Relaxed structures from a DFT study of the aqueous cleavage of the Si-C bond of SiF3-CH3 (a cluster model of a low-k organosilicate) by water; 4 further explicit waters

They can include metastable forms and fragments. Learned potentials proposed many of the starting structures.

The reactants' complex (1 C, 3 F, 13 H, 5 O and 1 Si atoms, singlet), relaxed in B3LYP-D4 in a continuum of water:
23
pbc="F F F"
F -1.678 -2.086 -0.902
Si -2.177 -0.666 -0.364
F -3.554 -0.98 0.391
F -1.158 -0.256 0.795
C -2.362 0.59 -1.661
O 1.525 -0.772 2.619
O 1.107 -0.516 -1.717
O 0.872 2.02 -0.749
O 1.331 1.862 1.936
O 1.495 -2.264 0.336
H -2.661 1.55 -1.21
H -1.413 0.727 -2.198
H -3.139 0.278 -2.377
H 2.358 -0.98 3.069
H 1.398 0.91 2.206
H 1.344 -1.64 -0.421
H 1.862 -0.513 -2.323
H 1.043 0.415 -1.379
H -0.044 2.308 -0.878
H 0.995 1.981 0.235
H 0.602 2.223 2.463
H 1.524 -1.333 1.802
H 0.73 -2.86 0.326

The products' complex (1 C, 3 F, 13 H, 5 O and 1 Si atoms, singlet), relaxed in B3LYP-D4 in a continuum of water:
23
pbc="F F F"
F 1.45 2.388 0.649
Si 1.596 1.071 -0.418
F 2.791 1.863 -1.207
F 1.764 -0.218 -1.522
C -1.646 1.07 2.131
O 0.038 -2.021 0.969
O -0.001 1.252 -0.926
O -1.316 -0.996 -0.941
O 1.955 0.011 0.827
O 0.082 -1.896 -2.896
H -0.618 0.738 2.334
H -2.146 0.332 1.489
H -2.196 1.171 3.077
H -0.391 -1.983 1.838
H -0.899 -1.429 -1.772
H -0.476 1.97 -0.48
H -1.617 2.042 1.616
H -0.914 -0.062 -0.939
H -0.866 -1.464 -0.136
H 1.982 0.43 1.701
H 0.772 -1.361 1.01
H -0.169 -1.591 -3.783
H 0.825 -1.319 -2.62

An intermediate (1 C, 3 F, 13 H, 5 O and 1 Si atoms, singlet), relaxed in B3LYP-D4 in a continuum of water:
23
pbc="F F F"
F 1.17 -2.504 0.815
Si 0.828 -0.842 1.127
F -0.78 -1.186 0.834
F 0.343 0.831 1.264
C 1.451 -0.922 2.882
O 1.091 1.275 -2.19
O -1.449 1.154 -2.063
O -1.793 2.1 0.293
O -1.955 -1.346 -1.664
O 1.781 -0.384 -0.186
H 2.352 -1.55 2.955
H 0.678 -1.394 3.513
H 1.668 0.069 3.303
H 1.423 2.169 -2.013
H -1.486 -1.954 -2.257
H 2.238 -1.131 -0.601
H -1.657 0.155 -1.979
H -1.666 1.559 -1.142
H -1.056 1.626 0.746
H -2.605 1.794 0.726
H -1.539 -1.467 -0.786
H -0.42 1.231 -2.156
H 1.385 0.718 -1.42

An intermediate (1 C, 3 F, 13 H, 5 O and 1 Si atoms, singlet), relaxed in B3LYP-D4 in a continuum of water:
23
pbc="F F F"
F 0.037 -1.548 2.464
Si 0.697 -0.145 1.938
F -0.381 0.939 1.319
F 0.528 0.528 3.474
C 2.518 0.147 1.761
O -1.651 -1.975 -0.543
O 0.676 -1.006 0.238
O -0.985 1.273 -2.809
O -2.468 0.65 -0.557
O 1.402 0.408 -1.835
H 3.048 -0.806 1.928
H 2.889 0.879 2.49
H 2.774 0.485 0.746
H -2.098 -2.512 0.129
H -2.137 -1.117 -0.557
H 0.98 -0.448 -0.551
H -0.194 -1.435 -0.034
H -1.286 0.716 -3.543
H -1.596 1.068 -2.063
H -3.337 1.035 -0.368
H -1.889 0.917 0.181
H 1.914 1.191 -1.581
H 0.559 0.758 -2.227
